Relaxed structures from a DFT study of the coincidence interface of Si-terminated NiSi2(111) with O-terminated α-quartz SiO2(0001)

They can include metastable forms and reference structures, such as a clean host or a free molecule. Learned potentials proposed many of the starting structures, and made any amorphous part.

A slab (Ni35O48Si90), relaxed in r2SCAN with the first 33 atoms held:
173
Lattice="9.52 3.2978 0 -7.616 6.5957 0 0 0 37.8338" pbc="T T F"
Si -0.022 7.899 14.647
Si -4.753 6.442 14.654
Si -1.244 3.285 14.829
Si 3.394 4.51 14.992
O 3.27 1.289 15.257
O 0.032 6.485 15.425
O -1.68 4.636 15.626
O 0.027 9.118 15.723
O -0.311 2.35 15.782
O 2.839 5.8 15.813
O -5.038 5.407 15.867
O 3.867 3.497 16.216
Si -0.934 5.776 16.578
Si 3.783 1.877 16.719
Si 2.154 5.787 17.335
Si 0.15 2.378 17.367
Si -5.512 5.615 17.44
Si 0.15 8.963 17.363
Si 5.957 5.669 17.579
Ni -1.815 7.686 17.949
Ni 2.075 1.288 18.184
Ni 4.016 4.518 18.19
Ni 0.282 4.607 18.16
Ni 2.062 7.893 18.244
Ni 7.779 4.514 18.295
Ni -3.65 4.499 18.358
Si 0.188 0.184 18.8
Si 5.871 3.309 18.786
Si 3.953 6.721 18.818
Si 0.157 6.785 18.846
Si 2.116 3.443 18.885
Si -1.652 3.479 18.863
Si -3.659 6.703 18.865
O 6.505 5.001 6.181
O -1.654 6.482 6.2
O 2.995 8.057 6.202
O 1.882 3.215 6.274
O 7.273 3.968 7.158
O 2.555 2.164 7.298
O -1.051 5.507 7.335
O 3.387 6.952 7.312
Si -2.123 6.664 7.738
Si 2.554 8.282 7.742
Si 6.285 5.101 7.779
Si 1.563 3.326 7.855
O -3.596 6.283 8.207
O 1.029 8.218 8.193
O 0.143 2.894 8.45
O 4.916 4.625 8.45
O -2.543 2.993 8.63
O -6.21 6.035 8.692
O -1.571 7.864 8.662
O 2.236 4.484 8.76
Si -4.75 6.308 9.33
Si -0.123 8.195 9.315
Si -1.128 3.177 9.406
Si 3.678 4.712 9.476
O 2.783 1.161 10.037
O -0.963 4.667 10.008
O 7.368 3.021 10.079
O 3.723 6.164 10.178
O -4.414 5.139 10.407
O 0.252 7.022 10.369
O -1.152 2.116 10.627
O 3.826 3.552 10.598
Si -0.328 5.697 11.084
Si 3.16 2.209 11.205
Si 4.386 7.224 11.203
Si 7.9 4.005 11.253
O 0.9 5.05 11.925
O 1.786 2.581 11.987
O 9.193 3.36 11.953
O -1.565 6.118 12.024
O 3.177 7.832 12.061
O 4.258 1.54 12.167
O 5.458 6.511 12.179
O 6.706 4.224 12.336
Si 1.131 3.759 12.889
Si 2.357 8.92 12.898
Si -2.458 7.063 12.958
Si 5.921 5.348 13.204
O -0.339 3.454 13.49
O -3.474 6.052 13.738
O 1.263 8.057 13.711
O -6.125 6.485 13.795
O -1.446 7.941 13.875
O 4.626 4.772 13.99
O 2.15 3.992 14.117
O -2.619 2.598 14.362
Si -1.744 7.792 20.296
Si 2.102 1.253 20.433
Si 0.222 4.543 20.421
Si 4.001 4.48 20.418
Si 7.807 4.537 20.499
Si -3.574 4.562 20.539
Si 2.088 7.834 20.472
Ni 5.906 3.384 21.211
Ni 4.015 6.697 21.21
Ni 0.194 0.147 21.257
Ni -1.671 3.436 21.284
Ni 2.104 3.438 21.293
Ni 0.168 6.742 21.251
Ni -3.618 6.757 21.285
Si 0.213 2.332 22.012
Si 4.002 2.338 22.016
Si -5.521 5.621 21.969
Si -1.709 5.644 22.009
Si 2.087 5.642 21.977
Si 5.923 5.605 21.969
Si 0.194 8.929 21.987
Si 5.906 3.418 23.531
Si 4.003 6.719 23.535
Si 0.192 0.139 23.566
Si -1.696 3.435 23.575
Si 2.106 3.433 23.579
Si -3.609 6.744 23.574
Si 0.183 6.733 23.555
Ni -5.518 5.622 24.313
Ni 2.092 5.641 24.324
Ni 5.91 5.617 24.309
Ni 0.195 8.931 24.333
Ni 0.204 2.33 24.357
Ni 4.009 2.343 24.362
Ni -1.713 5.633 24.354
Si 2.107 1.227 25.11
Si -3.615 4.521 25.098
Si 0.196 4.534 25.11
Si 4.002 4.541 25.108
Si 7.812 4.531 25.109
Si -1.706 7.832 25.12
Si 2.099 7.832 25.105
Si 5.909 5.628 26.648
Si 0.198 2.332 26.677
Si 4.009 2.337 26.676
Si -5.516 5.627 26.653
Si -1.709 5.634 26.672
Si 2.1 5.636 26.659
Si 0.196 8.93 26.663
Ni 2.104 1.228 27.434
Ni -3.615 4.527 27.426
Ni 0.199 4.536 27.435
Ni 4.003 4.541 27.434
Ni 7.81 4.532 27.437
Ni -1.704 7.832 27.444
Ni 2.1 7.833 27.433
Si 0.196 0.137 28.217
Si -1.708 3.434 28.212
Si 2.102 3.433 28.212
Si 5.905 3.436 28.22
Si -3.609 6.726 28.215
Si 0.198 6.732 28.22
Si 4.003 6.733 28.22
Si 2.101 1.233 29.805
Si -3.614 4.531 29.801
Si 0.197 4.536 29.806
Si 4.006 4.538 29.806
Si 7.809 4.533 29.806
Si -1.706 7.833 29.81
Si 2.101 7.832 29.806
Ni 0.196 0.137 30.496
Ni -1.708 3.435 30.492
Ni 2.101 3.433 30.491
Ni 5.907 3.436 30.501
Ni -3.61 6.73 30.494
Ni 0.198 6.733 30.5
Ni 4.003 6.735 30.502
Si 0.196 2.336 31.206
Si 4.004 2.334 31.212
Si -5.515 5.634 31.211
Si -1.707 5.632 31.211
Si 2.102 5.631 31.212
Si 5.909 5.634 31.218
Si 0.197 8.932 31.213

A slab (Ni35O48Si90), relaxed in r2SCAN with the first 33 atoms held:
173
Lattice="9.52 3.2978 0 -7.616 6.5957 0 0 0 37.875" pbc="T T F"
Si -4.725 6.438 14.696
Si 0.007 7.894 14.689
Si -1.216 3.281 14.872
Si 3.422 4.505 15.035
O 3.299 1.285 15.3
O 0.062 6.481 15.467
O -1.65 4.631 15.668
O -0.281 2.346 15.825
O 0.057 9.113 15.765
O -5.008 5.403 15.909
O 2.869 5.795 15.855
O 3.897 3.492 16.258
Si -0.904 5.771 16.62
Si 3.814 1.872 16.761
Si 0.181 2.374 17.409
Si 2.185 5.782 17.377
Si 0.182 8.958 17.405
Si -5.48 5.61 17.482
Si 5.989 5.664 17.621
Ni -1.783 7.681 17.991
Ni 2.107 1.283 18.226
Ni 4.049 4.513 18.232
Ni 0.314 4.602 18.202
Ni 7.812 4.509 18.336
Ni 2.094 7.889 18.286
Ni -3.618 4.494 18.4
Si 0.221 0.179 18.842
Si 5.904 3.304 18.828
Si 2.149 3.438 18.926
Si -1.619 3.474 18.905
Si -3.626 6.698 18.907
Si 3.986 6.716 18.86
Si 0.19 6.78 18.888
O 2.407 9.08 6.063
O -2.101 7.344 6.208
O 1.214 3.972 6.252
O 5.764 5.621 6.323
O 2.646 2.15 7.585
O 4.003 2.351 7.633
O 7.352 3.897 7.591
Si -2.702 7.468 7.647
Si 1.969 9.182 7.562
O -0.808 0.796 7.653
Si 1.72 3.613 7.689
Si 6.403 5.344 7.724
O -3.734 6.358 8.205
O 0.913 8.146 8.206
O -2.095 3.136 8.352
O 2.687 4.667 8.456
O 0.594 3.077 8.736
O -6.368 6.063 8.66
O 5.357 4.858 8.88
O -1.659 7.794 8.854
Si -4.896 6.195 9.297
Si -0.873 3.179 9.396
Si -0.172 8.108 9.384
Si 3.89 4.665 9.524
O -0.913 4.579 10.194
O -4.532 4.868 10.172
O 7.392 2.869 10.274
O -4.939 7.467 10.302
O 3.812 3.296 10.392
O 0.307 6.933 10.388
O -1.098 2.004 10.489
O 3.668 5.885 10.565
Si 3.134 2.1 11.217
Si -0.292 5.679 11.172
Si 4.299 7.19 11.248
Si 7.865 4.026 11.275
O 1.816 2.614 12.029
O 3.107 8.007 11.958
O 0.93 5.105 12.086
O -1.53 6.159 12.093
O 9.077 3.51 12.212
O 4.253 1.578 12.268
O 6.617 4.411 12.258
O 5.368 6.728 12.397
Si 1.168 3.763 12.949
Si 2.331 8.987 12.942
Si -2.438 7.094 13.005
Si 5.899 5.462 13.242
O -0.308 3.435 13.548
O -3.426 6.065 13.816
O 1.317 8.038 13.79
O -6.103 6.476 13.868
O -1.429 7.961 13.956
O 4.649 4.798 14.057
O 2.166 3.949 14.218
O -2.601 2.596 14.435
Si -1.709 7.788 20.338
Si 2.137 1.247 20.475
Si 0.257 4.537 20.463
Si 4.037 4.475 20.459
Si 7.841 4.535 20.539
Si 2.123 7.829 20.514
Si -3.537 4.556 20.579
Ni 0.228 0.143 21.297
Ni -1.636 3.431 21.328
Ni 2.141 3.433 21.336
Ni 5.942 3.381 21.254
Ni -3.583 6.749 21.327
Ni 0.204 6.737 21.294
Ni 4.051 6.693 21.251
Si -5.487 5.617 22.01
Si -1.673 5.639 22.049
Si 2.123 5.637 22.016
Si 5.958 5.601 22.01
Si 0.229 8.923 22.026
Si 0.249 2.328 22.052
Si 4.039 2.331 22.054
Si 0.227 0.134 23.606
Si -1.66 3.429 23.618
Si 2.142 3.427 23.621
Si 5.943 3.413 23.572
Si -3.573 6.738 23.615
Si 0.219 6.727 23.597
Si 4.04 6.714 23.575
Ni 0.24 2.325 24.397
Ni 4.046 2.337 24.401
Ni -5.483 5.617 24.353
Ni -1.676 5.627 24.395
Ni 2.129 5.636 24.364
Ni 5.946 5.612 24.351
Ni 0.231 8.925 24.373
Si 2.143 1.221 25.149
Si -3.579 4.516 25.138
Si 0.233 4.529 25.15
Si 4.038 4.535 25.147
Si 7.849 4.526 25.149
Si 2.134 7.827 25.146
Si -1.67 7.826 25.16
Si 0.234 2.327 26.717
Si 4.045 2.331 26.716
Si -5.48 5.622 26.694
Si -1.672 5.629 26.713
Si 2.137 5.631 26.699
Si 5.946 5.622 26.689
Si 0.232 8.924 26.704
Ni 2.141 1.223 27.474
Ni -3.579 4.522 27.466
Ni 0.236 4.53 27.474
Ni 4.04 4.535 27.473
Ni 7.847 4.526 27.476
Ni -1.668 7.826 27.484
Ni 2.136 7.827 27.473
Si 0.233 0.131 28.257
Si -1.672 3.428 28.251
Si 2.139 3.427 28.251
Si 5.942 3.431 28.259
Si -3.572 6.721 28.254
Si 0.234 6.727 28.259
Si 4.04 6.728 28.26
Si 2.138 1.228 29.844
Si -3.577 4.526 29.841
Si 0.234 4.531 29.845
Si 4.042 4.532 29.846
Si 7.846 4.528 29.845
Si -1.669 7.827 29.85
Si 2.138 7.827 29.845
Ni 0.232 0.132 30.535
Ni -1.671 3.43 30.531
Ni 2.138 3.428 30.53
Ni 5.944 3.43 30.54
Ni -3.574 6.725 30.533
Ni 0.235 6.728 30.539
Ni 4.04 6.729 30.541
Si 0.233 2.33 31.245
Si -1.67 5.627 31.25
Si 4.041 2.329 31.251
Si -5.478 5.629 31.251
Si 2.138 5.626 31.251
Si 5.945 5.629 31.257
Si 0.233 8.927 31.252

A slab (Ni35O48Si90, net moment 3.7 μB), relaxed in r2SCAN with the first 33 atoms held:
173
Lattice="9.52 3.2978 0 -7.616 6.5957 0 0 0 37.875" pbc="T T F"
Si -4.725 6.438 14.696
Si 0.007 7.894 14.689
Si -1.216 3.281 14.872
Si 3.422 4.505 15.035
O 3.299 1.285 15.3
O 0.062 6.481 15.467
O -1.65 4.631 15.668
O -0.281 2.346 15.825
O 0.057 9.113 15.765
O -5.008 5.403 15.909
O 2.869 5.795 15.855
O 3.897 3.492 16.258
Si -0.904 5.771 16.62
Si 3.814 1.872 16.761
Si 0.181 2.374 17.409
Si 2.185 5.782 17.377
Si 0.182 8.958 17.405
Si -5.48 5.61 17.482
Si 5.989 5.664 17.621
Ni -1.783 7.681 17.991
Ni 2.107 1.283 18.226
Ni 4.049 4.513 18.232
Ni 0.314 4.602 18.202
Ni 7.812 4.509 18.336
Ni 2.094 7.889 18.286
Ni -3.618 4.494 18.4
Si 0.221 0.179 18.842
Si 5.904 3.304 18.828
Si 2.149 3.438 18.926
Si -1.619 3.474 18.905
Si -3.626 6.698 18.907
Si 3.986 6.716 18.86
Si 0.19 6.78 18.888
O 2.37 9.021 6.077
O -2.166 7.38 6.209
O 0.909 4.119 6.452
O 5.605 5.745 6.462
O 2.712 2.305 7.159
O 7.408 3.975 7.24
O -0.722 0.841 7.63
Si 1.934 9.232 7.62
O 4.066 2.453 7.653
Si 1.755 3.57 7.713
Si 6.479 5.283 7.74
Si -2.757 7.574 7.699
O -3.749 6.4 8.178
O 0.892 8.159 8.212
O -2.024 3.087 8.343
O 2.731 4.642 8.432
O -6.349 6.034 8.651
O 0.667 3.001 8.776
O 5.406 4.811 8.864
O -1.661 7.821 8.864
Si -4.889 6.228 9.3
Si -0.815 3.174 9.408
Si -0.182 8.152 9.408
Si 3.929 4.665 9.513
O -0.838 4.638 10.086
O 2.665 0.956 10.226
O 7.408 2.964 10.206
O -4.491 4.942 10.21
O 3.83 3.353 10.455
O 3.71 5.95 10.467
O 0.281 7.013 10.455
O -1.082 2.08 10.567
Si 3.143 2.119 11.22
Si -0.282 5.689 11.161
Si 4.323 7.214 11.237
Si 7.878 4.057 11.286
O 3.11 7.995 11.948
O 1.825 2.602 12.042
O 0.941 5.087 12.05
O -1.545 6.086 12.086
O 4.269 1.527 12.218
O 9.087 3.49 12.186
O 6.619 4.399 12.262
O 5.378 6.713 12.373
Si 1.168 3.761 12.949
Si 2.336 8.975 12.941
Si -2.43 7.058 12.993
Si 5.899 5.457 13.243
O -0.309 3.441 13.542
O -3.429 6.055 13.812
O -6.096 6.473 13.85
O 1.318 8.035 13.785
O -1.412 7.942 13.914
O 4.643 4.797 14.043
O 2.167 3.959 14.208
O -2.598 2.598 14.422
Si -1.711 7.787 20.338
Si 2.135 1.247 20.475
Si 0.255 4.537 20.463
Si 4.035 4.474 20.46
Si 7.84 4.533 20.54
Si 2.121 7.828 20.514
Si -3.54 4.556 20.58
Ni 0.227 0.142 21.298
Ni -1.638 3.43 21.327
Ni 2.139 3.432 21.336
Ni 5.94 3.38 21.254
Ni -3.585 6.749 21.327
Ni 0.202 6.736 21.294
Ni 4.049 6.692 21.251
Si -5.489 5.616 22.01
Si -1.676 5.638 22.05
Si 2.121 5.636 22.017
Si 5.956 5.6 22.01
Si 0.228 8.923 22.027
Si 0.247 2.327 22.053
Si 4.036 2.331 22.055
Si 0.225 0.133 23.607
Si -1.663 3.428 23.617
Si 2.14 3.427 23.621
Si 5.94 3.412 23.573
Si -3.575 6.737 23.615
Si 0.217 6.727 23.597
Si 4.037 6.713 23.576
Ni 0.237 2.324 24.398
Ni 4.043 2.336 24.402
Ni -5.485 5.616 24.354
Ni -1.679 5.626 24.395
Ni 2.126 5.635 24.365
Ni 5.944 5.611 24.351
Ni 0.228 8.924 24.374
Si -3.582 4.515 25.139
Si 4.035 4.534 25.148
Si 7.846 4.525 25.15
Si 2.132 7.826 25.146
Si 2.141 1.22 25.15
Si 0.23 4.528 25.151
Si -1.673 7.826 25.161
Si 0.231 2.326 26.718
Si 4.042 2.331 26.717
Si -5.483 5.621 26.694
Si -1.675 5.628 26.713
Si 2.134 5.63 26.7
Si 5.943 5.621 26.69
Si 0.229 8.924 26.704
Ni 2.138 1.222 27.474
Ni -3.582 4.521 27.467
Ni 0.233 4.529 27.475
Ni 4.037 4.534 27.474
Ni 7.843 4.525 27.477
Ni -1.671 7.825 27.485
Ni 2.133 7.826 27.474
Si 0.229 0.13 28.257
Si -1.675 3.427 28.252
Si 2.136 3.426 28.252
Si 5.939 3.43 28.26
Si -3.575 6.72 28.255
Si 0.231 6.726 28.26
Si 4.037 6.727 28.261
Si 2.135 1.227 29.845
Si -3.58 4.525 29.842
Si 0.231 4.53 29.846
Si 4.039 4.531 29.847
Si 7.843 4.527 29.846
Si 2.135 7.826 29.846
Si -1.673 7.826 29.851
Ni 0.229 0.131 30.536
Ni -1.674 3.429 30.532
Ni 2.135 3.427 30.531
Ni 5.94 3.429 30.541
Ni -3.577 6.724 30.534
Ni 0.232 6.727 30.54
Ni 4.037 6.728 30.542
Si 0.229 2.329 31.246
Si 4.037 2.327 31.252
Si -5.481 5.628 31.252
Si -1.673 5.626 31.251
Si 2.135 5.625 31.253
Si 5.942 5.628 31.258
Si 0.23 8.926 31.253

A slab (Ni35O48Si90), relaxed in r2SCAN with the first 33 atoms held:
173
Lattice="9.52 3.2978 0 -7.616 6.5957 0 0 0 37.9312" pbc="T T F"
Si 0.007 7.894 14.745
Si -4.725 6.438 14.752
Si -1.216 3.281 14.928
Si 3.422 4.505 15.091
O 3.299 1.285 15.356
O 0.062 6.481 15.524
O -1.65 4.631 15.725
O 0.057 9.113 15.821
O -0.281 2.346 15.881
O 2.869 5.795 15.911
O -5.008 5.403 15.966
O 3.897 3.492 16.314
Si -0.904 5.771 16.676
Si 3.814 1.872 16.817
Si 2.185 5.782 17.433
Si 0.181 2.374 17.465
Si -5.48 5.61 17.538
Si 0.182 8.958 17.461
Si 5.989 5.664 17.677
Ni -1.783 7.681 18.047
Ni 2.107 1.283 18.283
Ni 4.049 4.513 18.288
Ni 0.314 4.602 18.258
Ni 2.094 7.889 18.342
Ni 7.812 4.509 18.393
Ni -3.618 4.494 18.456
Si 0.221 0.179 18.898
Si 5.904 3.304 18.884
Si 3.986 6.716 18.916
Si 0.19 6.78 18.944
Si 2.149 3.438 18.982
Si -1.619 3.474 18.961
Si -3.626 6.698 18.963
O 6.534 5.001 6.283
O -1.626 6.459 6.303
O 3.028 8.058 6.302
O 1.903 3.2 6.375
O 7.298 3.965 7.259
O 2.579 2.154 7.403
O -1.021 5.491 7.443
O 3.414 6.949 7.408
Si -2.093 6.649 7.841
Si 2.584 8.28 7.841
Si 6.31 5.096 7.881
Si 1.586 3.316 7.957
O -3.566 6.271 8.314
O 1.058 8.217 8.29
O 4.939 4.621 8.548
O 0.167 2.885 8.555
O -2.519 2.984 8.738
O -6.18 6.03 8.794
O -1.541 7.856 8.757
O 2.259 4.478 8.858
Si -4.722 6.301 9.434
Si -0.095 8.188 9.411
Si -1.102 3.167 9.513
Si 3.701 4.709 9.574
O 2.813 1.154 10.139
O -0.938 4.656 10.114
O 7.392 3.012 10.178
O 3.744 6.161 10.275
O -4.389 5.133 10.514
O 0.281 7.013 10.462
O -1.125 2.105 10.732
O 3.851 3.549 10.697
Si -0.299 5.692 11.184
Si 3.188 2.205 11.305
Si 4.419 7.21 11.304
Si 7.934 3.99 11.354
O 9.236 3.337 12.033
O 0.929 5.047 12.026
O 1.813 2.577 12.087
O -1.535 6.117 12.122
O 3.221 7.808 12.185
O 4.287 1.539 12.267
O 5.499 6.484 12.261
O 6.751 4.203 12.45
Si 1.159 3.756 12.988
Si 2.391 8.908 12.997
Si -2.43 7.061 13.057
Si 5.956 5.333 13.302
O -0.311 3.45 13.589
O -3.447 6.048 13.835
O 1.288 8.055 13.807
O -6.098 6.482 13.895
O -1.419 7.936 13.977
O 4.655 4.765 14.088
O 2.179 3.988 14.217
O -2.59 2.595 14.46
Si -1.712 7.787 20.394
Si 2.134 1.247 20.532
Si 0.254 4.537 20.519
Si 4.033 4.474 20.517
Si 7.839 4.532 20.597
Si -3.542 4.557 20.637
Si 2.12 7.828 20.57
Ni 5.938 3.379 21.309
Ni 0.2 6.737 21.349
Ni 4.046 6.691 21.308
Ni 0.226 0.141 21.355
Ni -1.639 3.43 21.382
Ni 2.136 3.432 21.391
Ni -3.586 6.751 21.383
Si 0.245 2.327 22.111
Si 4.034 2.332 22.114
Si -5.489 5.616 22.068
Si -1.678 5.639 22.107
Si 2.119 5.637 22.075
Si 5.955 5.6 22.067
Si 0.226 8.923 22.085
Si 5.938 3.412 23.629
Si 4.035 6.713 23.633
Si 0.224 0.133 23.664
Si -1.665 3.428 23.673
Si 2.138 3.427 23.677
Si -3.577 6.738 23.672
Si 0.215 6.727 23.653
Ni -5.486 5.616 24.411
Ni 2.124 5.635 24.422
Ni 5.942 5.611 24.407
Ni 0.226 8.925 24.431
Ni 0.235 2.324 24.456
Ni 4.041 2.337 24.46
Ni -1.681 5.626 24.452
Si 2.139 1.221 25.208
Si -3.583 4.515 25.196
Si 0.228 4.528 25.209
Si 4.033 4.535 25.206
Si 7.844 4.525 25.207
Si -1.675 7.826 25.218
Si 2.13 7.826 25.204
Si 5.941 5.621 26.746
Si 0.229 2.326 26.775
Si 4.04 2.331 26.774
Si -5.485 5.621 26.751
Si -1.677 5.627 26.77
Si 2.132 5.63 26.757
Si 0.227 8.924 26.762
Ni 2.136 1.222 27.532
Ni -3.584 4.521 27.525
Ni 0.231 4.529 27.533
Ni 4.035 4.534 27.532
Ni 7.841 4.525 27.535
Ni -1.673 7.825 27.542
Ni 2.131 7.826 27.531
Si 0.227 0.13 28.315
Si -1.677 3.427 28.31
Si 2.134 3.426 28.31
Si 5.937 3.43 28.318
Si -3.577 6.72 28.313
Si 0.229 6.726 28.318
Si 4.035 6.727 28.319
Si 2.133 1.227 29.903
Si -3.582 4.525 29.9
Si 0.229 4.529 29.904
Si 4.037 4.531 29.904
Si 7.841 4.527 29.904
Si -1.675 7.826 29.908
Si 2.133 7.826 29.904
Ni 0.227 0.131 30.594
Ni -1.676 3.429 30.591
Ni 2.133 3.426 30.589
Ni 5.938 3.429 30.599
Ni -3.579 6.724 30.592
Ni 0.23 6.727 30.598
Ni 4.035 6.728 30.6
Si 0.228 2.329 31.304
Si 4.035 2.327 31.31
Si -5.483 5.628 31.309
Si -1.675 5.625 31.309
Si 2.133 5.624 31.311
Si 5.94 5.628 31.316
Si 0.228 8.926 31.311
